Relaxed crystal structures

Sc6SbSe5 (C2/m), relaxed in PBEsol:
{"group": "C2/m", "cell": {"a": 6.692, "b": 11.587, "c": 6.706, "beta": 109.47}, "sites": [["Sc", "4i", 0.2597, 0, 0.743], ["Sc", "8j", 0.2394, 0.3285, 0.7367], ["Sb", "2a", 0, 0, 0], ["Se", "2d", 0, 0.5, 0.5], ["Se", "4g", 0, 0.3317, 0], ["Se", "4h", 0, 0.1617, 0.5]]}

Sc4GeSe3 (I4/mmm), relaxed in r2SCAN:
{"group": "I4/mmm", "cell": {"a": 5.463, "c": 11.009}, "sites": [["Sc", "4c", 0, 0.5, 0], ["Sc", "4e", 0, 0, 0.2401], ["Ge", "2a", 0, 0, 0], ["Se", "2b", 0, 0, 0.5], ["Se", "4d", 0, 0.5, 0.25]]}

Sc4GeSe3 (C2/m), relaxed in r2SCAN:
{"group": "C2/m", "cell": {"a": 12.89, "b": 3.868, "c": 6.72, "beta": 99.98}, "sites": [["Sc", "4i", 0.1198, 0, 0.3621], ["Sc", "4i", 0.3809, 0, 0.1174], ["Ge", "2a", 0, 0, 0], ["Se", "2d", 0, 0.5, 0.5], ["Se", "4i", 0.2476, 0, 0.7458]]}

Sc11Se12 (Cmmm), relaxed in r2SCAN:
{"group": "Cmmm", "cell": {"a": 7.71, "b": 10.885, "c": 11.541}, "sites": [["Sc", "2b", 0.5, 0, 0], ["Sc", "4k", 0, 0, 0.3317], ["Sc", "4l", 0, 0.5, 0.3344], ["Sc", "8m", 0.25, 0.25, 0.1627], ["Sc", "4f", 0.25, 0.25, 0.5], ["Se", "8o", 0.2499, 0, 0.1656], ["Se", "4h", 0.248, 0, 0.5], ["Se", "4i", 0, 0.2467, 0], ["Se", "8n", 0, 0.2503, 0.3324]]}
